Relaxed structures: F-43m SiC(110) on R-3m B6P(10-11)

2 cells of SiC(110) on 1 of B6P(10-11), with [1-1-2] along [1-10-1]; the film is strained by −1.2% and −2.9% in the plane and +0.5% along its normal. The learned potential PET-MAD placed the film on the substrate, for up to three pairs of terminations. DFT then relaxed up to 6 Å on each side of the interface, with the rest of the substrate held and the rest of the film rigid, and the same atoms of each slab alone.

The interface (48 B, 24 C, 8 P and 24 Si atoms), relaxed in r2SCAN+rVV10:
104
Lattice="5.2341 0 0 1.8268 4.905 0 0 0 50.4" pbc="T T F"
P 6.282 4.36 6.981
B 2.199 1.526 7.827
B 3.554 2.469 7.771
B 3.708 0.77 8.179
B 2.019 3.204 8.18
B 2.183 0.376 9.125
B 1.116 1.918 9.124
B 4.657 2.037 9.052
B 3.535 3.653 9.053
B 3.676 0.843 9.958
B 2.073 3.152 9.959
B 3.642 2.53 10.422
B 2.183 1.517 10.606
P 6.324 4.393 11.012
P 4.639 3.222 11.898
B 1.724 1.198 12.27
B 0.253 0.176 12.478
B 5.463 1.857 12.946
B 3.647 4.471 12.946
B 2.794 0.799 13.757
B 1.724 2.339 13.757
B 4.513 0.641 13.879
B 2.176 4.006 13.879
B 5.487 1.874 14.691
B 3.671 4.488 14.691
B 1.82 1.264 15.159
B 0.349 0.242 15.367
P 4.496 3.123 15.739
P 2.812 1.953 16.636
B 6.958 4.834 17.008
B 5.487 3.812 17.216
B 3.636 0.588 17.684
B 1.82 3.202 17.684
B 5.131 1.07 18.495
B 2.794 4.435 18.495
B 5.583 2.737 18.617
B 4.513 4.277 18.617
B 3.66 0.605 19.429
B 1.845 3.219 19.429
B 7.054 4.9 19.897
B 5.583 3.878 20.105
P 2.671 1.856 20.474
P 0.988 0.683 21.375
B 5.135 3.57 21.753
B 3.662 2.535 21.955
B 5.224 1.933 22.416
B 3.651 4.229 22.423
B 6.194 3.176 23.235
B 2.684 3.012 23.334
B 5.149 4.695 23.279
B 3.749 1.46 23.366
B 5.256 1.956 24.14
B 3.653 4.25 24.152
B 5.265 3.551 24.703
B 3.708 2.69 24.818
P 0.936 0.687 25.214
C 3.036 2.768 26.342
Si 6.486 3.461 26.372
C 4.854 0.379 26.496
Si 2.983 0.984 26.497
Si 3.938 3.376 27.917
C 2.185 0.314 28.024
Si 0.449 0.976 28.042
C 5.699 2.812 27.968
C 3.08 2.79 29.499
Si 1.337 3.409 29.517
C 4.801 0.352 29.556
Si 3.055 0.942 29.551
C 2.176 0.343 31.084
Si 0.434 0.954 31.09
C 5.707 2.802 31.071
Si 3.955 3.399 31.061
C 4.795 0.346 32.622
Si 3.046 0.95 32.622
C 3.091 2.799 32.622
Si 1.342 3.402 32.622
C 2.177 0.346 34.168
Si 0.429 0.95 34.168
C 5.708 2.799 34.168
Si 3.959 3.402 34.168
C 4.795 0.346 35.714
Si 3.046 0.95 35.715
C 3.091 2.799 35.714
Si 1.342 3.402 35.715
C 2.177 0.346 37.261
Si 0.429 0.95 37.261
C 5.708 2.799 37.261
Si 3.959 3.402 37.261
C 4.792 0.344 38.8
Si 3.044 0.948 38.807
C 3.088 2.797 38.8
Si 1.34 3.401 38.807
Si 0.433 0.95 40.328
Si 3.963 3.402 40.328
C 2.182 0.348 40.356
C 5.712 2.8 40.356
C 4.778 0.333 41.896
Si 3.045 0.947 41.943
C 3.074 2.785 41.896
Si 1.341 3.399 41.943
Si 0.612 1.074 43.195
Si 4.142 3.527 43.195
C 2.168 0.336 43.451
C 5.699 2.788 43.451

The strained slab of F-43m SiC(110) alone (24 C and 24 Si atoms), relaxed in r2SCAN+rVV10:
48
Lattice="5.2341 0 0 1.8268 4.905 0 0 0 30.24" pbc="T T F"
C 4.806 0.342 6.595
C 3.103 2.794 6.595
Si 3.23 1.064 6.846
Si 1.526 3.517 6.846
Si 0.443 0.946 8.108
Si 3.973 3.399 8.108
C 2.176 0.332 8.156
C 5.707 2.785 8.156
C 4.819 0.349 9.704
Si 3.069 0.951 9.723
C 3.115 2.801 9.703
Si 1.366 3.404 9.723
C 2.193 0.342 11.257
Si 0.445 0.946 11.251
C 5.723 2.795 11.257
Si 3.974 3.398 11.251
C 4.812 0.344 12.801
Si 3.064 0.948 12.801
C 3.109 2.796 12.801
Si 1.36 3.4 12.801
C 2.196 0.344 14.347
Si 0.447 0.948 14.348
C 5.726 2.796 14.347
Si 3.977 3.4 14.348
C 4.812 0.344 15.894
Si 3.064 0.948 15.894
C 3.109 2.796 15.894
Si 1.36 3.4 15.894
C 2.196 0.344 17.44
Si 0.447 0.948 17.44
C 5.726 2.796 17.44
Si 3.977 3.4 17.44
C 4.81 0.342 18.98
Si 3.062 0.946 18.986
C 3.106 2.795 18.98
Si 1.358 3.398 18.986
C 2.2 0.345 20.535
Si 0.451 0.948 20.508
C 5.73 2.798 20.535
Si 3.981 3.4 20.508
C 4.796 0.331 22.075
Si 3.063 0.945 22.122
C 3.092 2.783 22.075
Si 1.359 3.397 22.122
Si 0.63 1.072 23.374
Si 4.16 3.525 23.374
C 2.186 0.334 23.63
C 5.717 2.786 23.63
